Relaxed structures from a DFT study of vanadium on Mo's site beside an adatom of H in free-standing monolayer 2H-MoS2

They can include metastable forms and reference structures, such as a clean host or a free molecule. Learned potentials proposed many of the starting structures, and made any amorphous part.

A slab (HMo35S72V, charge +2), relaxed in HSE06:
109
Lattice="18.902 0 0 -9.451 16.3696 0 0 0 19" pbc="T T F"
S 3.161 1.824 7.343
S 6.308 1.816 7.34
S 9.447 1.818 7.34
S 1.584 4.541 7.344
S 4.726 4.547 7.341
S 7.878 4.55 7.336
S 11.027 4.544 7.341
S 14.168 4.547 7.34
S -1.571 4.557 7.339
S -3.148 7.272 7.341
S 0 7.275 7.338
S 3.153 7.28 7.334
S 6.304 7.271 7.338
S 9.448 7.272 7.337
S 12.601 7.278 7.336
S -4.728 10.004 7.338
S -1.573 10.008 7.337
S 1.581 10.002 7.34
S 4.724 9.998 7.34
S 7.876 10 7.347
S 11.03 9.996 7.341
S -3.148 12.731 7.34
S -0.001 12.732 7.341
S 3.157 12.736 7.35
S 6.308 12.719 7.348
S 9.45 12.714 7.346
S -1.573 15.462 7.34
S 1.577 15.46 7.347
S 4.71 15.457 7.349
S 0.005 1.784 7.388
S 12.6 1.823 7.351
S 15.752 1.815 7.355
S -6.308 12.741 7.351
S -7.896 15.479 7.373
S -4.732 15.462 7.35
S 7.925 15.493 7.466
V 0.118 0.009 8.916
Mo 3.151 0.021 8.902
Mo 6.302 -0.001 8.892
Mo 9.453 -0.001 8.892
Mo 12.595 0.005 8.904
Mo 15.677 0.014 8.916
Mo 1.579 2.722 8.898
Mo 4.739 2.724 8.892
Mo 7.877 2.736 8.889
Mo 11.017 2.725 8.893
Mo 14.183 2.734 8.899
Mo -1.572 2.761 8.897
Mo 15.742 5.448 8.89
Mo 0.008 5.453 8.89
Mo 3.155 5.471 8.888
Mo 6.301 5.452 8.887
Mo 9.454 5.454 8.888
Mo 12.601 5.465 8.889
Mo -4.723 8.183 8.887
Mo -1.572 8.193 8.886
Mo 1.574 8.179 8.887
Mo 4.728 8.18 8.888
Mo 7.877 8.181 8.89
Mo 11.023 8.176 8.888
Mo -6.301 10.914 8.892
Mo -3.153 10.91 8.888
Mo 0.005 10.911 8.888
Mo 3.154 10.913 8.892
Mo 6.291 10.9 8.898
Mo 9.463 10.899 8.898
Mo -4.716 13.636 8.893
Mo -1.575 13.646 8.89
Mo 1.57 13.638 8.893
Mo 4.738 13.64 8.903
Mo 7.885 13.578 8.914
Mo 11.005 13.638 8.904
S 7.93 15.484 10.315
S 0.009 1.808 10.421
S 6.311 1.818 10.441
S 9.443 1.82 10.442
S 12.592 1.831 10.446
S 11.025 4.549 10.438
S -1.571 4.566 10.445
S 1.586 4.551 10.439
S 4.727 4.551 10.437
S 7.878 4.552 10.439
S 14.166 4.558 10.444
S -3.148 7.276 10.433
S -0.001 7.278 10.437
S 3.152 7.28 10.44
S 6.303 7.269 10.438
S 9.449 7.27 10.439
S 12.602 7.279 10.438
S -4.725 10.001 10.438
S -1.573 10.006 10.437
S 1.578 9.999 10.437
S 4.718 9.991 10.444
S 7.876 9.989 10.442
S 11.037 9.988 10.442
S -6.299 12.733 10.44
S -3.145 12.727 10.44
S -0.004 12.728 10.44
S 3.149 12.728 10.442
S -7.872 15.472 10.445
S -4.722 15.46 10.44
S -1.573 15.461 10.442
S 1.566 15.457 10.445
S 3.169 1.831 10.451
S 15.747 1.838 10.452
S 6.294 12.703 10.459
S 9.464 12.696 10.463
S 4.691 15.449 10.466
H 7.877 15.475 11.666

A slab (HMo35S72V, charge -1, net moment 1 μB), relaxed in r2SCAN+rVV10:
109
Lattice="19.0338 0 0 -9.5169 16.4837 0 0 0 19" pbc="T T F"
S 0.006 1.85 7.739
S 12.683 1.828 7.741
S 15.86 1.832 7.733
S -1.583 4.596 7.737
S 14.274 4.585 7.741
S -3.172 7.335 7.749
S 1.578 15.562 7.749
S 4.745 15.556 7.736
S 7.918 15.553 7.739
S 3.177 1.802 7.814
S 6.335 1.828 7.783
S 9.509 1.83 7.757
S 1.595 4.572 7.77
S 4.755 4.57 7.781
S 7.925 4.578 7.768
S 11.098 4.581 7.753
S 0.004 7.33 7.755
S 3.174 7.324 7.768
S 6.344 7.326 7.772
S 9.515 7.331 7.768
S 12.686 7.333 7.757
S -4.761 10.082 7.767
S -1.589 10.079 7.758
S 1.586 10.073 7.759
S 4.761 10.072 7.767
S 7.936 10.08 7.781
S 11.101 10.083 7.783
S -6.361 12.839 7.812
S -3.186 12.828 7.781
S -0.006 12.819 7.758
S 3.171 12.814 7.755
S 6.355 12.815 7.77
S 9.544 12.83 7.813
S -4.784 15.572 7.812
S -1.596 15.565 7.767
S -7.967 15.588 7.912
V 18.936 0.056 9.211
Mo 4.761 2.747 9.35
Mo 7.933 2.746 9.324
Mo 11.103 2.745 9.304
Mo 14.273 2.748 9.289
Mo -1.592 2.767 9.284
Mo 1.599 2.75 9.335
Mo -3.171 5.501 9.298
Mo -0.002 5.499 9.309
Mo 3.169 5.499 9.329
Mo 6.344 5.495 9.328
Mo 9.517 5.494 9.317
Mo 12.691 5.495 9.304
Mo -4.755 8.241 9.312
Mo -1.585 8.245 9.309
Mo 1.585 8.244 9.316
Mo 4.756 8.243 9.325
Mo 7.93 8.241 9.328
Mo 11.105 8.24 9.324
Mo -6.337 10.982 9.34
Mo -3.169 10.987 9.323
Mo 0 10.989 9.314
Mo 3.17 10.988 9.316
Mo 6.339 10.988 9.329
Mo 9.518 10.986 9.35
Mo -1.583 13.734 9.323
Mo 1.584 13.733 9.309
Mo 4.753 13.735 9.309
Mo 7.934 13.723 9.335
Mo -3.162 16.48 9.34
Mo 0.001 16.48 9.312
Mo 3.167 16.478 9.298
Mo 6.324 16.479 9.284
Mo 3.199 0.009 9.415
Mo -4.755 13.734 9.359
Mo 11.108 13.708 9.415
S -0.021 1.804 10.822
S 15.861 1.831 10.834
S 7.943 15.599 10.822
S 6.36 1.834 10.893
S 9.528 1.829 10.868
S 12.695 1.829 10.851
S 3.172 1.862 10.921
S -1.592 4.578 10.856
S 1.575 4.586 10.879
S 4.758 4.59 10.89
S 7.936 4.579 10.877
S 11.11 4.574 10.862
S 14.28 4.574 10.851
S -3.169 7.321 10.862
S -0.004 7.327 10.867
S 3.166 7.332 10.88
S 6.342 7.327 10.882
S 9.519 7.32 10.877
S 12.696 7.317 10.868
S -4.745 10.057 10.88
S -1.581 10.068 10.871
S 1.584 10.074 10.871
S 4.75 10.075 10.88
S 7.92 10.067 10.889
S 11.108 10.058 10.893
S -6.312 12.772 10.926
S -3.154 12.81 10.89
S 0.007 12.817 10.871
S 3.169 12.823 10.867
S 6.332 12.826 10.879
S 9.49 12.805 10.921
S -4.7 15.564 10.926
S -1.566 15.563 10.88
S 1.592 15.566 10.862
S 4.756 15.572 10.856
S -7.67 15.417 11.209
H -8.849 16.097 11.267

A slab (HMo35S72V, charge -1, net moment 1 μB), relaxed in r2SCAN+rVV10:
109
Lattice="19.0338 0 0 -9.5169 16.4837 0 0 0 19" pbc="T T F"
S 3.165 1.829 7.404
S 6.338 1.83 7.39
S 9.511 1.83 7.38
S 12.687 1.832 7.377
S 15.864 1.853 7.367
S -1.576 4.568 7.399
S 1.582 4.568 7.404
S 4.752 4.578 7.398
S 7.926 4.581 7.389
S 11.102 4.583 7.382
S 14.279 4.589 7.381
S -3.166 7.326 7.39
S 0.003 7.322 7.398
S 3.171 7.325 7.401
S 6.342 7.33 7.398
S 9.514 7.332 7.393
S 12.691 7.332 7.387
S -4.757 10.076 7.391
S -1.583 10.071 7.392
S 1.59 10.071 7.397
S 4.764 10.079 7.406
S 7.929 10.081 7.408
S 11.103 10.079 7.398
S -6.35 12.828 7.399
S -3.174 12.819 7.39
S 0.001 12.815 7.388
S 3.18 12.817 7.399
S 6.363 12.832 7.423
S 9.512 12.829 7.422
S -4.767 15.566 7.393
S -1.592 15.564 7.384
S 1.577 15.56 7.377
S 4.742 15.554 7.364
S 0.005 1.769 7.454
S -7.974 15.592 7.452
S 7.978 15.588 7.498
Mo 15.809 0.029 8.893
Mo 7.929 2.745 8.94
Mo 11.1 2.747 8.932
Mo 14.273 2.757 8.93
Mo -3.169 5.495 8.945
Mo 6.343 5.495 8.949
Mo 9.517 5.495 8.942
Mo 12.69 5.497 8.938
Mo -4.755 8.242 8.944
Mo -1.584 8.242 8.949
Mo 11.106 8.242 8.947
Mo -3.169 10.988 8.946
Mo 0.001 10.988 8.948
Mo -1.585 13.734 8.942
Mo 1.583 13.735 8.943
Mo -3.172 16.479 8.944
Mo -0.003 16.481 8.936
Mo 3.161 16.478 8.928
V 0.025 -0.001 9.008
Mo 3.183 0.002 8.96
Mo 1.59 2.744 8.968
Mo 4.759 2.747 8.952
Mo 17.445 2.741 8.961
Mo 0 5.493 8.957
Mo 3.169 5.494 8.956
Mo 1.586 8.242 8.955
Mo 4.757 8.243 8.956
Mo 7.93 8.242 8.954
Mo -6.339 10.991 8.952
Mo 3.171 10.989 8.956
Mo 6.345 10.992 8.969
Mo 9.522 10.983 8.963
Mo -7.925 13.731 8.97
Mo -4.755 13.735 8.951
Mo 4.76 13.74 8.959
Mo 7.947 13.721 9.007
S 0.001 1.804 10.504
S 3.18 1.832 10.517
S 6.349 1.828 10.5
S 9.519 1.83 10.491
S 12.687 1.831 10.481
S 15.849 1.828 10.492
S -1.588 4.575 10.51
S 1.584 4.579 10.517
S 4.759 4.578 10.507
S 7.933 4.575 10.498
S 11.105 4.575 10.491
S 14.274 4.579 10.494
S -3.171 7.324 10.501
S -0.002 7.327 10.509
S 3.17 7.325 10.511
S 6.345 7.323 10.508
S 9.521 7.322 10.502
S 12.693 7.323 10.498
S -4.752 10.071 10.503
S -1.585 10.073 10.503
S 1.583 10.074 10.509
S 4.753 10.072 10.515
S 7.933 10.067 10.518
S 11.115 10.065 10.509
S -6.332 12.819 10.516
S -3.167 12.819 10.501
S 0 12.822 10.5
S 3.167 12.825 10.506
S 6.33 12.819 10.533
S 9.54 12.797 10.534
S -7.927 15.585 10.502
S -4.749 15.564 10.509
S -1.583 15.566 10.496
S 1.583 15.57 10.493
S 4.753 15.582 10.492
S 8.057 15.533 10.637
H 8.886 15.038 11.636

A slab (HMo35S72V, charge -1, net moment 1 μB), relaxed in r2SCAN+rVV10:
109
Lattice="19.0338 0 0 -9.5169 16.4837 0 0 0 19" pbc="T T F"
S 4.736 15.567 7.348
S 0.001 1.809 7.394
S 3.175 1.828 7.363
S 6.345 1.828 7.359
S 9.514 1.831 7.359
S 12.681 1.829 7.366
S 15.849 1.85 7.362
S -1.585 4.583 7.359
S 1.586 4.576 7.359
S 4.757 4.578 7.359
S 7.928 4.578 7.358
S 11.101 4.579 7.36
S 14.273 4.586 7.363
S -3.17 7.329 7.357
S 0.002 7.327 7.358
S 3.171 7.325 7.356
S 6.344 7.326 7.358
S 9.516 7.327 7.359
S 12.689 7.328 7.359
S -4.754 10.073 7.356
S -1.583 10.073 7.355
S 1.587 10.073 7.355
S 4.757 10.071 7.358
S 7.93 10.073 7.365
S 11.107 10.073 7.361
S -6.337 12.819 7.36
S -3.167 12.817 7.356
S 0.001 12.818 7.355
S 3.172 12.819 7.361
S 6.343 12.815 7.355
S 9.526 12.814 7.361
S -7.92 15.575 7.378
S -4.746 15.563 7.355
S -1.584 15.563 7.355
S 1.577 15.564 7.356
S 7.971 15.61 7.464
V 0.121 0.021 8.92
Mo 15.765 0.04 8.923
Mo 4.761 2.747 8.914
Mo 7.929 2.746 8.912
Mo 11.096 2.748 8.915
Mo 1.598 2.754 8.918
Mo 14.265 2.757 8.92
Mo 17.423 2.765 8.92
Mo -3.167 5.504 8.915
Mo 0.001 5.498 8.914
Mo 3.171 5.498 8.913
Mo 6.343 5.495 8.912
Mo 9.515 5.495 8.913
Mo 12.685 5.499 8.914
Mo -4.755 8.245 8.913
Mo -1.584 8.245 8.912
Mo 1.587 8.245 8.911
Mo 4.757 8.24 8.912
Mo 7.929 8.24 8.915
Mo 11.103 8.242 8.914
Mo -6.334 10.987 8.914
Mo -3.168 10.987 8.911
Mo 0.003 10.988 8.911
Mo 3.17 10.985 8.912
Mo 6.336 10.986 8.917
Mo 9.522 10.985 8.919
Mo -7.92 13.724 8.918
Mo -4.748 13.733 8.914
Mo -1.582 13.733 8.911
Mo 1.581 13.734 8.912
Mo 4.758 13.739 8.915
Mo 7.93 13.674 8.92
Mo -6.315 16.478 8.918
Mo -3.163 16.477 8.913
Mo -0.005 16.48 8.913
Mo 3.156 16.47 8.918
S 7.971 15.613 10.303
S 0.008 1.82 10.447
S 3.18 1.83 10.47
S 6.347 1.828 10.467
S 9.512 1.83 10.467
S 12.675 1.83 10.469
S 15.846 1.86 10.48
S -1.584 4.589 10.473
S 1.588 4.582 10.47
S 4.757 4.58 10.467
S 7.928 4.578 10.467
S 11.1 4.581 10.468
S 14.272 4.592 10.469
S -3.169 7.332 10.469
S 0.002 7.33 10.466
S 3.171 7.326 10.467
S 6.343 7.324 10.468
S 9.516 7.326 10.468
S 12.69 7.329 10.467
S -4.752 10.073 10.469
S -1.583 10.073 10.467
S 1.586 10.073 10.468
S 4.752 10.068 10.47
S 7.928 10.068 10.469
S 11.112 10.07 10.469
S -6.332 12.816 10.47
S -3.164 12.816 10.468
S 0 12.816 10.467
S 3.169 12.817 10.465
S 6.335 12.81 10.478
S 9.532 12.809 10.477
S -7.909 15.571 10.461
S -4.74 15.562 10.473
S -1.584 15.562 10.469
S 1.572 15.561 10.471
S 4.725 15.56 10.487
H 7.882 15.542 11.652

A slab (HMo35S72V, charge -1, net moment 1 μB), relaxed in HSE06:
109
Lattice="18.902 0 0 -9.451 16.3696 0 0 0 19" pbc="T T F"
S -0.011 1.793 7.413
S 3.151 1.811 7.377
S 6.301 1.815 7.369
S 9.445 1.819 7.37
S 12.586 1.818 7.379
S 15.729 1.847 7.381
S 1.572 4.541 7.37
S 4.722 4.545 7.37
S 7.872 4.549 7.37
S -1.579 4.555 7.371
S 11.021 4.551 7.372
S 14.169 4.559 7.376
S -3.148 7.28 7.369
S 0.002 7.275 7.37
S 3.149 7.275 7.368
S 6.299 7.277 7.37
S 9.448 7.279 7.371
S 12.6 7.281 7.371
S -4.718 10.002 7.368
S -1.569 10.001 7.367
S 1.578 10.002 7.367
S 4.726 10.005 7.37
S 7.876 10.009 7.378
S 11.03 10.005 7.373
S -6.285 12.724 7.373
S -3.139 12.725 7.367
S 0.004 12.727 7.366
S 3.153 12.732 7.375
S 6.304 12.736 7.371
S 9.461 12.731 7.377
S -4.7 15.45 7.366
S -7.831 15.45 7.369
S -1.569 15.453 7.366
S 1.564 15.456 7.368
S 4.695 15.462 7.358
S 7.92 15.522 7.49
Mo 15.635 0.047 8.933
Mo 1.583 2.734 8.922
Mo 4.729 2.726 8.917
Mo 7.872 2.728 8.916
Mo 11.014 2.731 8.92
Mo 14.155 2.744 8.927
Mo 17.283 2.758 8.928
Mo -3.149 5.471 8.921
Mo 0 5.459 8.919
Mo 3.147 5.459 8.916
Mo 6.297 5.458 8.916
Mo 9.446 5.46 8.917
Mo 12.594 5.466 8.919
Mo -4.722 8.188 8.918
Mo -1.572 8.187 8.916
Mo 1.577 8.187 8.916
Mo 4.724 8.185 8.917
Mo 7.873 8.186 8.919
Mo 11.025 8.188 8.919
Mo -6.287 10.906 8.919
Mo -3.141 10.909 8.916
Mo 0.005 10.91 8.915
Mo 3.15 10.91 8.917
Mo 6.292 10.916 8.923
Mo 9.46 10.912 8.925
Mo -7.854 13.623 8.925
Mo -4.705 13.634 8.918
Mo -1.567 13.635 8.915
Mo 1.57 13.639 8.917
Mo 4.725 13.648 8.922
Mo 7.879 13.592 8.928
V -9.268 16.357 8.927
Mo -6.256 16.355 8.922
Mo -3.135 16.362 8.916
Mo -0.005 16.366 8.917
Mo 3.125 16.357 8.924
S 7.918 15.527 10.302
S 0.001 1.805 10.443
S 3.157 1.814 10.463
S 6.302 1.815 10.463
S 9.442 1.818 10.465
S 12.578 1.819 10.468
S 15.723 1.86 10.479
S 1.575 4.546 10.467
S 4.722 4.547 10.462
S 7.87 4.548 10.463
S -1.578 4.565 10.475
S 11.019 4.552 10.465
S 14.167 4.567 10.468
S -3.147 7.284 10.468
S 0.003 7.278 10.464
S 3.149 7.275 10.464
S 6.297 7.275 10.464
S 9.448 7.278 10.465
S 12.601 7.282 10.465
S -4.715 10.002 10.467
S -1.568 10.002 10.464
S 1.576 10.002 10.464
S 4.72 10 10.467
S 7.874 10.003 10.466
S 11.035 10.001 10.468
S -6.279 12.721 10.468
S -3.137 12.724 10.466
S 0.003 12.725 10.465
S 3.148 12.729 10.462
S 6.294 12.728 10.476
S 9.469 12.724 10.474
S -7.817 15.445 10.482
S -4.694 15.449 10.472
S -1.57 15.452 10.466
S 1.556 15.453 10.47
S 4.68 15.454 10.493
H 7.812 15.429 11.642

A slab (HMo35S72V, charge -2), relaxed in r2SCAN+rVV10:
109
Lattice="19.0338 0 0 -9.5169 16.4837 0 0 0 19" pbc="T T F"
S 7.898 10.06 7.336
S 11.137 10.059 7.335
S 0 1.78 7.444
S 3.163 1.826 7.405
S 6.336 1.821 7.4
S 9.517 1.822 7.395
S 12.698 1.821 7.4
S 15.871 1.825 7.405
S -1.578 4.572 7.396
S 1.579 4.572 7.396
S 4.748 4.574 7.39
S 7.924 4.57 7.381
S 11.11 4.569 7.381
S 14.286 4.574 7.39
S -3.163 7.326 7.39
S 0 7.328 7.396
S 3.164 7.327 7.39
S 6.329 7.319 7.372
S 9.517 7.319 7.362
S 12.705 7.318 7.371
S -4.755 10.083 7.393
S -1.585 10.078 7.402
S 1.586 10.078 7.402
S 4.757 10.084 7.394
S -6.378 12.844 7.437
S -3.189 12.824 7.416
S 0 12.821 7.408
S 3.189 12.825 7.416
S 6.378 12.845 7.437
S 9.517 12.862 7.438
S -4.776 15.56 7.414
S -1.592 15.561 7.407
S 1.592 15.561 7.407
S 4.776 15.56 7.414
S -7.98 15.573 7.479
S 7.98 15.574 7.479
Mo 9.519 10.953 8.819
Mo 7.929 2.744 8.945
Mo 11.105 2.744 8.945
Mo -3.166 5.496 8.947
Mo 3.167 5.497 8.947
Mo 6.34 5.495 8.936
Mo 9.517 5.491 8.925
Mo 12.694 5.495 8.936
Mo -4.754 8.241 8.938
Mo 4.755 8.242 8.939
Mo 7.924 8.239 8.909
Mo 11.111 8.239 8.91
Mo 6.357 10.98 8.945
Mo 12.678 10.979 8.944
V 0 0.018 8.991
Mo 3.175 0.013 8.973
Mo 15.859 0.013 8.973
Mo -1.587 2.752 8.962
Mo 1.587 2.752 8.962
Mo 4.754 2.75 8.953
Mo 14.28 2.75 8.953
Mo 0 5.497 8.952
Mo -1.584 8.243 8.951
Mo 1.585 8.243 8.952
Mo -3.173 10.984 8.959
Mo 0 10.987 8.96
Mo 3.173 10.984 8.959
Mo -4.769 13.741 8.979
Mo -1.589 13.733 8.963
Mo 1.589 13.733 8.964
Mo 4.769 13.741 8.98
Mo 7.969 13.743 9.046
Mo 11.064 13.743 9.047
Mo -3.179 16.478 8.962
Mo 0 16.479 8.956
Mo 3.178 16.478 8.962
S 0 1.81 10.501
S 3.173 1.848 10.521
S 6.344 1.836 10.506
S 9.517 1.835 10.502
S 12.69 1.836 10.506
S 15.861 1.848 10.521
S -1.583 4.584 10.511
S 1.584 4.585 10.511
S 4.759 4.587 10.5
S 7.933 4.585 10.489
S 11.101 4.585 10.489
S 14.275 4.587 10.5
S -3.175 7.327 10.501
S 0 7.328 10.507
S 3.176 7.328 10.501
S 6.352 7.333 10.486
S 9.517 7.333 10.462
S 12.682 7.333 10.486
S -4.771 10.066 10.5
S -1.587 10.068 10.514
S 1.587 10.069 10.514
S 4.772 10.066 10.501
S 7.976 10.089 10.46
S 11.06 10.088 10.461
S -6.339 12.798 10.538
S -3.175 12.814 10.519
S 0 12.817 10.517
S 3.174 12.814 10.52
S 6.339 12.799 10.539
S -7.957 15.629 10.522
S -4.763 15.573 10.53
S -1.587 15.567 10.515
S 1.587 15.567 10.515
S 4.763 15.573 10.53
S 7.958 15.63 10.522
S 9.516 13.011 10.805
H 9.514 14.129 11.665

A slab (HMo35S72V, charge -2), relaxed in r2SCAN+rVV10:
109
Lattice="19.0338 0 0 -9.5169 16.4837 0 0 0 19" pbc="T T F"
S 3.163 1.826 7.431
S 6.336 1.829 7.416
S 9.51 1.831 7.4
S 12.685 1.833 7.387
S 15.868 1.852 7.369
S -1.575 4.565 7.418
S 1.579 4.563 7.432
S 4.751 4.58 7.425
S 7.926 4.584 7.415
S 11.102 4.587 7.404
S 14.28 4.591 7.398
S -3.167 7.326 7.415
S 0.002 7.32 7.424
S 3.171 7.326 7.428
S 6.343 7.336 7.427
S 9.515 7.338 7.422
S 12.692 7.333 7.414
S -4.759 10.076 7.42
S -1.586 10.068 7.417
S 1.585 10.067 7.421
S 4.768 10.087 7.434
S 7.931 10.092 7.439
S 11.104 10.084 7.43
S -6.353 12.829 7.432
S -3.177 12.816 7.418
S -0.005 12.811 7.408
S 3.173 12.812 7.412
S 4.723 15.547 7.355
S -4.768 15.563 7.419
S -1.594 15.562 7.407
S 1.57 15.558 7.391
S 0.005 1.757 7.486
S 6.372 12.843 7.454
S 9.507 12.843 7.467
S -7.981 15.589 7.492
S 7.994 15.575 7.503
Mo 11.102 2.748 8.948
Mo 14.278 2.752 8.936
Mo 3.162 16.475 8.934
Mo 6.29 16.48 8.855
Mo 3.186 0.001 8.988
Mo 1.59 2.739 8.996
Mo 4.758 2.746 8.978
Mo 7.93 2.746 8.963
Mo 17.441 2.734 8.974
Mo -3.168 5.492 8.965
Mo -0.004 5.491 8.982
Mo 3.167 5.494 8.982
Mo 6.342 5.497 8.975
Mo 9.518 5.498 8.967
Mo 12.694 5.495 8.961
Mo -4.753 8.241 8.971
Mo -1.585 8.24 8.974
Mo 1.582 8.241 8.98
Mo 4.756 8.248 8.982
Mo 7.931 8.25 8.983
Mo 11.11 8.244 8.976
Mo -6.336 10.991 8.985
Mo -3.169 10.985 8.973
Mo -0.002 10.986 8.971
Mo 3.164 10.989 8.977
Mo 6.348 11.001 8.998
Mo 9.526 10.987 8.996
Mo -7.919 13.731 9.011
Mo -4.754 13.734 8.98
Mo -1.586 13.732 8.966
Mo 1.579 13.732 8.957
Mo 4.745 13.759 8.961
Mo -3.171 16.477 8.969
Mo -0.003 16.48 8.955
Mo 7.958 13.758 9.064
V 9.525 16.464 9.058
S -0.006 1.803 10.531
S 3.18 1.83 10.545
S 6.35 1.828 10.523
S 9.523 1.829 10.509
S 12.695 1.826 10.487
S 15.853 1.776 10.482
S -1.593 4.563 10.529
S 1.58 4.577 10.542
S 4.758 4.579 10.532
S 7.934 4.576 10.522
S 11.108 4.572 10.512
S 14.28 4.565 10.512
S -3.17 7.318 10.526
S -0.004 7.324 10.536
S 3.169 7.327 10.536
S 6.344 7.328 10.534
S 9.522 7.324 10.528
S 12.697 7.318 10.525
S -4.749 10.068 10.532
S -1.585 10.071 10.529
S 1.579 10.075 10.534
S 4.751 10.081 10.538
S 7.933 10.075 10.548
S 11.118 10.066 10.543
S -3.164 12.817 10.528
S 0.001 12.821 10.521
S 3.168 12.834 10.518
S -7.921 15.584 10.54
S -4.745 15.564 10.538
S -1.58 15.565 10.519
S 1.589 15.568 10.507
S 4.774 15.59 10.497
S -6.325 12.816 10.552
S 6.315 12.833 10.557
S 9.543 12.806 10.578
S 8.103 15.501 10.772
H 9.072 14.954 11.645

A slab (HMo35S72V, charge -2, net moment 2 μB), relaxed in r2SCAN+rVV10:
109
Lattice="19.0338 0 0 -9.5169 16.4837 0 0 0 19" pbc="T T F"
S 3.164 1.829 7.411
S 6.338 1.83 7.399
S 9.511 1.832 7.388
S 12.686 1.832 7.384
S 15.863 1.853 7.375
S -1.577 4.569 7.406
S 1.582 4.568 7.412
S 4.752 4.58 7.406
S 7.924 4.581 7.397
S 11.102 4.583 7.39
S 14.279 4.591 7.389
S -3.166 7.326 7.398
S 0.003 7.323 7.406
S 3.17 7.325 7.409
S 6.342 7.33 7.407
S 9.514 7.334 7.401
S 12.689 7.332 7.396
S -4.758 10.078 7.399
S -1.585 10.071 7.4
S 1.59 10.071 7.405
S 4.764 10.08 7.414
S 7.928 10.082 7.415
S 11.103 10.08 7.406
S -6.351 12.828 7.407
S -3.173 12.819 7.398
S 0.001 12.817 7.396
S 3.179 12.818 7.407
S 6.363 12.832 7.43
S 9.511 12.831 7.43
S -4.765 15.567 7.4
S -1.593 15.564 7.392
S 1.577 15.561 7.386
S 4.74 15.556 7.37
S 0.004 1.773 7.46
S -7.971 15.591 7.457
S 7.974 15.59 7.506
Mo 15.803 0.029 8.9
Mo 7.929 2.746 8.946
Mo 11.1 2.747 8.938
Mo 14.272 2.757 8.936
Mo 9.516 5.495 8.948
Mo 12.69 5.497 8.944
Mo -1.586 13.735 8.948
Mo 1.584 13.736 8.949
Mo -0.004 16.481 8.942
Mo 3.161 16.478 8.935
V 0.027 0 9.011
Mo 3.184 0.002 8.965
Mo 1.589 2.745 8.973
Mo 4.757 2.747 8.958
Mo 17.442 2.743 8.966
Mo -3.169 5.495 8.951
Mo -0.001 5.493 8.963
Mo 3.168 5.493 8.962
Mo 6.341 5.495 8.955
Mo -4.755 8.243 8.95
Mo -1.584 8.242 8.955
Mo 1.585 8.242 8.961
Mo 4.756 8.243 8.963
Mo 7.929 8.244 8.96
Mo 11.106 8.243 8.953
Mo -6.339 10.992 8.958
Mo -3.17 10.988 8.952
Mo 0.001 10.988 8.954
Mo 3.17 10.99 8.962
Mo 6.345 10.994 8.975
Mo 9.521 10.984 8.969
Mo -7.924 13.731 8.976
Mo -4.756 13.736 8.956
Mo 4.76 13.743 8.964
Mo 7.944 13.721 9.012
Mo -3.172 16.479 8.95
S 0 1.806 10.508
S 3.178 1.831 10.52
S 6.349 1.828 10.503
S 9.519 1.831 10.494
S 12.686 1.831 10.485
S 15.848 1.828 10.495
S -1.59 4.575 10.514
S 1.583 4.578 10.521
S 4.758 4.579 10.511
S 7.931 4.576 10.501
S 11.105 4.575 10.495
S 14.274 4.58 10.498
S -3.171 7.324 10.505
S -0.002 7.328 10.513
S 3.169 7.325 10.515
S 6.344 7.323 10.512
S 9.52 7.324 10.505
S 12.692 7.323 10.502
S -4.753 10.073 10.507
S -1.587 10.073 10.507
S 1.583 10.074 10.513
S 4.753 10.073 10.519
S 7.931 10.068 10.522
S 11.115 10.066 10.512
S -6.333 12.819 10.519
S -3.166 12.819 10.505
S 0 12.823 10.504
S 3.166 12.826 10.509
S 6.329 12.819 10.537
S 9.539 12.8 10.537
S -7.925 15.584 10.505
S -4.748 15.566 10.513
S -1.585 15.567 10.5
S 1.583 15.57 10.497
S 4.751 15.583 10.498
S 8.051 15.534 10.639
H 8.896 15.048 11.63
